Relaxed structures: β-Al0.25In0.25Ga1.5O3/β-Al1.25In0.25Ga0.5O3 on β-Al0.5Ga1.5O3(−201)

Each layer is strained to the substrate's lattice, and an alloy is one ordered cell. In a superlattice, the layers' middles were held while the interfaces relaxed.

A superlattice of the two layers (Al18Ga24In6O72), relaxed in r2SCAN:
120
Lattice="14.5983 0 0 0 3.007 0 5.893 0 28.3207" pbc="T T T"
Al 2.137 1.504 0.021
In 4.986 0 0.064
O 10.64 1.504 0.946
O 12.906 0 0.986
O 3.061 0 1.084
O 8.303 0 1.225
O 0.784 1.504 1.295
O 5.73 1.504 1.273
Ga 14.525 0 1.889
Ga 7.441 1.504 1.856
Ga 10.883 1.504 2.795
Ga 3.308 0 2.941
O 10.04 0 3.412
O 2.488 1.504 3.583
O 7.364 1.504 3.708
O 12.481 1.504 3.684
O 4.936 0 3.802
O 14.805 0 3.758
In 8.441 0 4.814
Ga 13.083 0 4.75
Al 1.105 1.504 4.777
Ga 5.58 1.504 4.81
O 1.703 0 5.795
O 14.057 1.504 5.759
O 6.533 0 5.893
O 11.637 0 6.037
O 4.159 1.504 6.114
O 9.11 1.504 6.064
Ga 3.308 0 6.706
Ga 10.801 1.504 6.682
Ga 14.294 1.504 7.601
Ga 6.737 0 7.75
O 13.442 0 8.207
O 5.903 1.504 8.379
O 10.765 1.504 8.524
O 15.892 1.504 8.486
O 3.617 0 8.566
O 8.361 0 8.606
In 11.849 0 9.6
Ga 16.497 0 9.557
Al 4.516 1.504 9.57
Ga 8.995 1.504 9.621
O 5.111 0 10.592
O 2.868 1.504 10.553
O 9.945 0 10.678
O 15.043 0 10.83
O 7.568 1.504 10.898
O 12.506 1.504 10.858
Ga 6.721 0 11.49
Ga 14.2 1.504 11.458
Ga 3.118 1.504 12.391
Ga 10.162 0 12.528
O 16.862 0 12.995
O 9.325 1.504 13.141
O 7.05 0 13.343
O 4.72 1.504 13.268
O 14.151 1.504 13.298
O 11.768 0 13.414
Ga 5.343 0 14.329
In 15.235 0 14.359
Al 7.961 1.504 14.354
Ga 12.394 1.504 14.431
O 6.316 1.504 15.326
O 8.593 0 15.359
O 13.35 0 15.502
O 3.874 0 15.594
O 15.914 1.504 15.596
O 10.916 1.504 15.681
Al 10.155 0 16.198
Ga 17.607 1.504 16.182
Ga 6.552 1.504 17.166
Al 13.564 0 17.292
O 5.668 0 17.729
O 12.776 1.504 17.799
O 10.416 0 17.993
O 8.148 1.504 18.044
O 17.463 1.504 18.023
O 15.108 0 18.15
Al 8.798 0 19.003
Al 11.377 1.504 18.995
In 4.011 0 19.051
Al 15.78 1.504 19.079
O 12.028 0 19.991
O 9.727 1.504 19.954
O 16.708 0 20.134
O 7.367 0 20.222
O 4.764 1.504 20.246
O 14.374 1.504 20.304
Al 13.605 0 20.821
Ga 6.477 1.504 20.798
Ga 9.972 1.504 21.801
Al 16.965 0 21.924
O 9.096 0 22.375
O 16.191 1.504 22.446
O 13.836 0 22.625
O 6.295 1.504 22.648
O 11.567 1.504 22.683
O 18.516 0 22.782
Al 12.216 0 23.637
Al 14.796 1.504 23.643
In 7.434 0 23.706
Al 19.194 1.504 23.707
O 15.449 0 24.636
O 13.148 1.504 24.601
O 5.528 0 24.789
O 10.79 0 24.867
O 8.197 1.504 24.893
O 17.794 1.504 24.957
Al 17.021 0 25.477
Ga 9.909 1.504 25.461
Ga 13.381 1.504 26.452
Al 5.779 0 26.587
O 12.507 0 27.026
O 19.602 1.504 27.121
O 17.236 0 27.286
O 9.741 1.504 27.312
O 14.97 1.504 27.343
O 7.344 0 27.421
Al 15.605 0 28.306
Al 18.185 1.504 28.298
